Relaxed structures: Fm-3m Cu(111) on P-62m NaO(10-10)

10 cells of Cu(111) on 2 of NaO(10-10), with [1-21] along [0001]; the film is strained by +0.7% and −3.2% in the plane and +0.9% along its normal. The learned potential PET-MAD placed the film on the substrate, for up to three pairs of terminations. DFT then relaxed up to 6 Å on each side of the interface, with the rest of the substrate held and the rest of the film rigid, and the same atoms of each slab alone.

The interface (Cu60Na48O48), relaxed in r2SCAN+rVV10:
156
Lattice="4.4 0 0 0 12.211 0 0 0 46.08" pbc="T T F"
Na 2.2 4.462 7.032
Na 2.2 10.568 7.032
O 0.749 6.067 7.232
O 3.641 6.073 7.247
O 0.749 12.172 7.232
O 3.641 12.178 7.247
Na 4.399 2.004 7.278
Na 4.399 8.11 7.278
O 1.435 3.062 8.8
O 2.958 3.068 8.796
O 1.435 9.168 8.8
O 2.958 9.173 8.796
Na 2.196 0.82 8.879
Na 2.196 6.925 8.879
Na 4.399 4.878 8.961
Na 4.399 10.984 8.961
Na 4.399 2.133 10.464
Na 4.399 8.239 10.464
O 0.767 0.012 10.681
O 3.633 0.009 10.684
O 0.767 6.117 10.681
O 3.633 6.115 10.684
Na 2.2 4.172 10.824
Na 2.2 10.277 10.824
Na 2.2 1.117 12.246
Na 2.2 7.222 12.246
O 0.772 3.053 12.418
O 3.628 3.053 12.418
O 0.772 9.158 12.418
O 3.628 9.158 12.418
Na 0 5.189 12.594
Na 0 11.295 12.594
O 1.438 0 14.181
O 2.962 0 14.181
Na 0 1.832 14.181
Na 2.2 3.872 14.181
O 1.438 6.106 14.181
O 2.962 6.106 14.181
Na 0 7.938 14.181
Na 2.2 9.977 14.181
Na 0 5.189 15.768
Na 0 11.295 15.768
O 0.772 3.053 15.943
O 3.628 3.053 15.943
O 0.772 9.158 15.943
O 3.628 9.158 15.943
Na 2.2 1.117 16.115
Na 2.2 7.222 16.115
Na 2.2 4.17 17.534
Na 2.2 10.275 17.534
O 0.772 0 17.706
O 3.628 0 17.706
O 0.772 6.106 17.706
O 3.628 6.106 17.706
Na 0 2.137 17.882
Na 0 8.242 17.882
Na 2.2 0.819 19.468
O 1.438 3.053 19.468
O 2.962 3.053 19.468
Na 0 4.885 19.468
Na 2.2 6.925 19.468
O 1.438 9.158 19.468
O 2.962 9.158 19.468
Na 0 10.991 19.468
Na 0 2.137 21.055
Na 0 8.242 21.055
O 0.772 0 21.231
O 3.628 0 21.231
O 0.772 6.106 21.231
O 3.628 6.106 21.231
Na 2.2 4.17 21.403
Na 2.2 10.275 21.403
Na 2.204 1.122 22.813
Na 2.2 7.227 22.812
O 0.774 3.047 23.001
O 3.637 3.048 23.006
O 0.766 9.154 23.005
O 3.63 9.153 23.001
Na 0.005 5.179 23.173
Na 4.399 11.285 23.173
O 1.446 6.098 24.727
O 2.962 6.094 24.729
O 1.445 12.2 24.73
O 2.962 12.204 24.729
Na 0.013 1.818 24.753
Na 2.211 3.889 24.85
Na 4.395 7.923 24.75
Na 2.197 9.995 24.848
Na 4.385 5.159 26.381
Na 0.027 11.262 26.381
Na 2.194 1.212 26.522
Na 2.218 7.32 26.519
O 3.629 9.175 26.548
O 3.674 2.953 26.576
O 0.782 3.07 26.551
O 0.737 9.057 26.573
Cu 3.333 2.487 28.727
Cu 1.128 3.676 28.672
Cu 1.077 8.595 28.721
Cu 3.28 9.783 28.672
Cu 3.347 0.022 28.942
Cu 3.294 4.944 28.926
Cu 1.12 6.13 28.938
Cu 1.147 11.052 28.926
Cu 1.121 1.22 28.976
Cu 3.327 7.322 28.969
Cu 2.493 3.675 30.843
Cu 2.493 8.595 30.848
Cu 0.291 9.786 30.837
Cu 2.557 1.266 30.939
Cu 0.303 2.49 30.865
Cu 0.335 4.893 30.917
Cu 0.347 7.373 30.941
Cu 2.546 11 30.929
Cu 0.349 0.024 30.995
Cu 2.539 6.133 30.995
Cu 1.76 0.027 32.994
Cu 3.945 1.257 32.994
Cu 1.723 2.474 32.966
Cu 3.917 3.689 32.961
Cu 1.736 4.902 32.984
Cu 3.956 6.132 32.993
Cu 1.741 7.363 32.993
Cu 3.917 8.581 32.961
Cu 1.717 9.793 32.959
Cu 3.94 11.008 32.988
Cu 3.173 0.028 35.055
Cu 0.973 1.249 35.055
Cu 3.173 2.47 35.055
Cu 0.973 3.691 35.055
Cu 3.173 4.912 35.055
Cu 0.973 6.133 35.055
Cu 3.173 7.354 35.055
Cu 0.973 8.575 35.055
Cu 3.173 9.796 35.055
Cu 0.973 11.018 35.055
Cu 0.211 0.021 37.102
Cu 2.411 1.243 37.102
Cu 0.211 2.464 37.102
Cu 2.411 3.685 37.102
Cu 0.211 4.906 37.102
Cu 2.411 6.127 37.102
Cu 0.211 7.348 37.102
Cu 2.411 8.569 37.102
Cu 0.211 9.79 37.102
Cu 2.411 11.011 37.102
Cu 1.652 0.022 39.148
Cu 3.852 1.243 39.148
Cu 1.652 2.464 39.148
Cu 3.852 3.685 39.148
Cu 1.652 4.906 39.148
Cu 3.852 6.127 39.148
Cu 1.652 7.348 39.148
Cu 3.852 8.569 39.148
Cu 1.652 9.79 39.148
Cu 3.852 11.011 39.148

The strained slab of Fm-3m Cu(111) alone (Cu60), relaxed in r2SCAN+rVV10:
60
Lattice="4.4 0 0 0 12.211 0 0 0 24" pbc="T T F"
Cu 3.299 0.029 6.842
Cu 1.099 1.251 6.842
Cu 3.299 2.471 6.842
Cu 1.099 3.693 6.843
Cu 3.299 4.914 6.843
Cu 1.099 6.135 6.843
Cu 3.299 7.356 6.842
Cu 1.099 8.577 6.842
Cu 3.299 9.798 6.842
Cu 1.099 11.02 6.842
Cu 0.328 0.031 8.894
Cu 2.529 1.251 8.895
Cu 0.329 2.473 8.895
Cu 2.529 3.693 8.895
Cu 0.329 4.915 8.895
Cu 2.529 6.135 8.895
Cu 0.329 7.357 8.895
Cu 2.529 8.578 8.895
Cu 0.329 9.799 8.895
Cu 2.528 11.02 8.894
Cu 1.748 0.029 10.957
Cu 3.948 1.251 10.957
Cu 1.748 2.471 10.957
Cu 3.948 3.693 10.957
Cu 1.748 4.913 10.957
Cu 3.948 6.135 10.957
Cu 1.748 7.356 10.957
Cu 3.948 8.577 10.957
Cu 1.748 9.798 10.957
Cu 3.948 11.02 10.957
Cu 3.181 0.029 13.026
Cu 0.982 1.25 13.026
Cu 3.181 2.472 13.026
Cu 0.982 3.693 13.026
Cu 3.181 4.914 13.026
Cu 0.982 6.135 13.026
Cu 3.181 7.356 13.026
Cu 0.982 8.577 13.026
Cu 3.181 9.798 13.026
Cu 0.982 11.019 13.026
Cu 0.22 0.023 15.073
Cu 2.42 1.244 15.073
Cu 0.22 2.465 15.073
Cu 2.42 3.687 15.073
Cu 0.22 4.908 15.073
Cu 2.42 6.129 15.073
Cu 0.22 7.35 15.073
Cu 2.42 8.571 15.073
Cu 0.22 9.792 15.073
Cu 2.42 11.013 15.073
Cu 1.661 0.023 17.119
Cu 3.86 1.244 17.119
Cu 1.661 2.466 17.119
Cu 3.86 3.687 17.119
Cu 1.661 4.908 17.119
Cu 3.86 6.129 17.119
Cu 1.661 7.35 17.119
Cu 3.86 8.571 17.119
Cu 1.661 9.792 17.119
Cu 3.86 11.013 17.119
